Relaxed structures: I-42d MgGeP2(001) on Pm-3m BaZrO3(100)

1 cell of MgGeP2(001) on 2 of BaZrO3(100), with [100] along [011]; the film is strained by +3.2% and +3.2% in the plane and −4.7% along its normal. The learned potential PET-MAD placed the film on the substrate, for up to three pairs of terminations. DFT then relaxed up to 6 Å on each side of the interface, with the rest of the substrate held and the rest of the film rigid, and the same atoms of each slab alone.

The interface (10 Ba, 7 Ge, 7 Mg, 30 O, 14 P and 10 Zr atoms), relaxed in r2SCAN+rVV10:
78
Lattice="4.1947 4.1947 0 -4.1947 4.1947 0 0 0 51.2" pbc="T T F"
O 0.002 2.095 6.744
O -2.094 4.192 6.745
O 2.101 4.192 6.745
O 0.002 6.289 6.744
Zr -2.099 6.288 6.772
Zr 2.095 6.288 6.772
Ba -0.002 4.192 8.679
Ba 4.193 4.192 8.679
O -2.095 2.096 8.755
O -2.095 6.29 8.755
O 0.001 2.095 10.866
Zr 2.095 2.096 10.875
O -2.094 4.194 10.867
O 2.1 4.194 10.867
O 0.001 6.289 10.866
Zr 2.095 6.291 10.875
Ba 0 0 12.95
O -2.097 2.097 12.95
O 2.097 2.097 12.95
Ba 0 4.195 12.95
Zr -2.097 2.097 15.047
O 0 2.097 15.047
Zr 2.097 2.097 15.047
O -2.097 4.195 15.047
O 2.097 4.195 15.047
O 0 6.292 15.047
Ba 0 0 17.145
O -2.097 2.097 17.145
O 2.097 2.097 17.145
Ba 0 4.195 17.145
Zr -2.097 2.097 19.242
O 0 2.097 19.242
Zr 2.097 2.097 19.242
O -2.097 4.195 19.242
O 2.097 4.195 19.242
O 0 6.292 19.242
Ba -0.001 0.009 21.343
O -2.045 2.045 21.325
Ba 0.003 4.186 21.325
O 2.062 2.147 21.354
O -2.066 4.197 23.346
O 0.002 6.308 23.324
Zr 2.077 6.286 23.377
O 0.008 2.064 23.508
O 2.074 4.197 23.534
Zr -2.082 6.287 23.495
O -2.202 2.292 25.442
Ba -0.102 4.101 25.433
Ba -4.171 4.188 25.595
O -1.897 6.205 25.624
P 1.781 5.801 27.003
Mg -1.863 6.412 27.671
Ge -0.509 2.204 28.183
P -1.137 4.281 29.149
P 3.346 4.293 29.176
Ge -3.088 4.196 30.473
Mg 1.094 4.312 30.47
P 1.246 2.01 31.7
P 1.025 6.482 31.785
Mg -0.968 2.151 32.995
Ge -0.968 6.346 32.997
P 3.087 4.115 34.257
P -0.829 4.382 34.255
Mg -3.065 4.249 35.514
Ge 1.128 4.251 35.519
P 0.994 2.289 36.777
P 1.266 6.21 36.779
Ge -0.968 2.152 38.04
Mg -0.968 6.346 38.038
P -1.079 4.107 39.338
P 3.35 4.376 39.274
Ge -3.094 4.264 40.525
Mg 1.179 4.232 40.628
P 0.997 6.526 41.822
P 1.215 1.967 41.904
Ge -0.902 5.782 42.913
Mg -1.034 2.538 43.161
P -0.201 4.465 44.471

The strained slab of I-42d MgGeP2(001) alone (7 Ge, 7 Mg and 14 P atoms), relaxed in r2SCAN+rVV10:
28
Lattice="4.1947 4.1947 0 -4.1947 4.1947 0 0 0 30.24" pbc="T T F"
Ge -0.358 2.11 6.934
P 2.257 4.561 6.881
Mg -1.818 6.3 7.03
P -1.213 4.095 7.948
P 3.36 4.954 8.788
Mg 0.92 4.288 9.316
Ge -2.976 4.107 9.441
P 1.355 1.999 10.584
P 1.04 6.394 10.727
Mg -0.928 2.151 11.919
Ge -0.927 6.347 11.921
P 3.128 4.115 13.181
P -0.789 4.382 13.179
Mg -3.025 4.249 14.439
Ge 1.169 4.251 14.443
P 1.034 2.289 15.702
P 1.306 6.21 15.703
Ge -0.927 2.152 16.965
Mg -0.928 6.346 16.962
P 3.39 4.376 18.198
P -1.038 4.107 18.262
Ge -3.053 4.264 19.449
Mg 1.22 4.232 19.552
P 1.037 6.526 20.747
P 1.255 1.967 20.829
Ge -0.862 5.782 21.837
Mg -0.994 2.538 22.085
P -0.161 4.465 23.396

The interface (10 Ba, 7 Ge, 7 Mg, 30 O, 14 P and 10 Zr atoms), relaxed in r2SCAN+rVV10:
78
Lattice="4.1947 4.1947 0 -4.1947 4.1947 0 0 0 51.2" pbc="T T F"
O 2.089 2.092 6.6
O 2.089 6.287 6.6
Ba -4.188 4.197 6.75
Ba 0.007 4.197 6.75
Zr -2.097 2.097 8.641
Zr -2.097 6.291 8.641
O -0.001 2.091 8.667
O -2.1 4.192 8.667
O 2.095 4.192 8.667
O -0.001 6.285 8.667
Ba -4.195 4.194 10.815
Ba 0 4.194 10.815
O -2.098 6.291 10.792
O 2.097 6.29 10.792
Zr -2.097 2.097 12.882
O 0 2.097 12.882
Zr 2.097 2.097 12.882
O -2.097 4.195 12.882
O 2.097 4.195 12.882
O 0 6.292 12.882
Ba 0 0 14.979
O -2.097 2.097 14.979
O 2.097 2.097 14.979
Ba 0 4.195 14.979
Zr -2.097 2.097 17.076
O 0 2.097 17.076
Zr 2.097 2.097 17.076
O -2.097 4.195 17.076
O 2.097 4.195 17.076
O 0 6.292 17.076
Ba 0 0 19.174
O -2.097 2.097 19.174
O 2.097 2.097 19.174
Ba 0 4.195 19.174
O 0.001 6.316 21.145
O 2.086 4.197 21.243
O -2.079 4.203 21.262
Zr -2.073 6.301 21.252
Zr 2.084 6.3 21.262
O 0.007 2.091 21.372
Ba 0.004 0.034 23.369
Ba 0.017 4.222 23.384
O -1.843 6.305 23.382
O 1.865 6.262 23.351
O 0.012 2.15 25.097
O -2.168 4.184 25.248
O 2.128 4.182 25.316
Zr 2.082 2.141 25.376
Zr -2.039 2.158 25.388
O -0.033 6.156 25.959
Mg 0.131 5.677 27.865
P -1.431 1.746 28.01
Ge 0.8 1.159 28.119
P -0.401 3.336 29.117
P 0.245 7.767 29.472
Mg 2.06 3.452 30.394
Ge -2.075 3.378 30.785
P -1.936 5.427 31.891
P 1.999 5.545 31.93
Mg 0.024 1.306 33.184
Ge 0.025 5.501 33.186
P 0.164 3.537 34.444
P -0.115 7.464 34.446
Mg -2.073 3.403 35.703
Ge 2.121 3.405 35.708
P 2.259 5.364 36.968
P -2.208 5.638 36.966
Ge 0.025 1.306 38.229
Mg 0.024 5.5 38.227
P -0.086 3.262 39.526
P 0.148 7.725 39.463
Ge -2.101 3.418 40.714
Mg 2.172 3.386 40.817
P 1.99 5.68 42.011
P -1.987 5.316 42.093
Ge 0.091 4.937 43.102
Mg -0.041 1.692 43.35
P 0.792 3.619 44.66
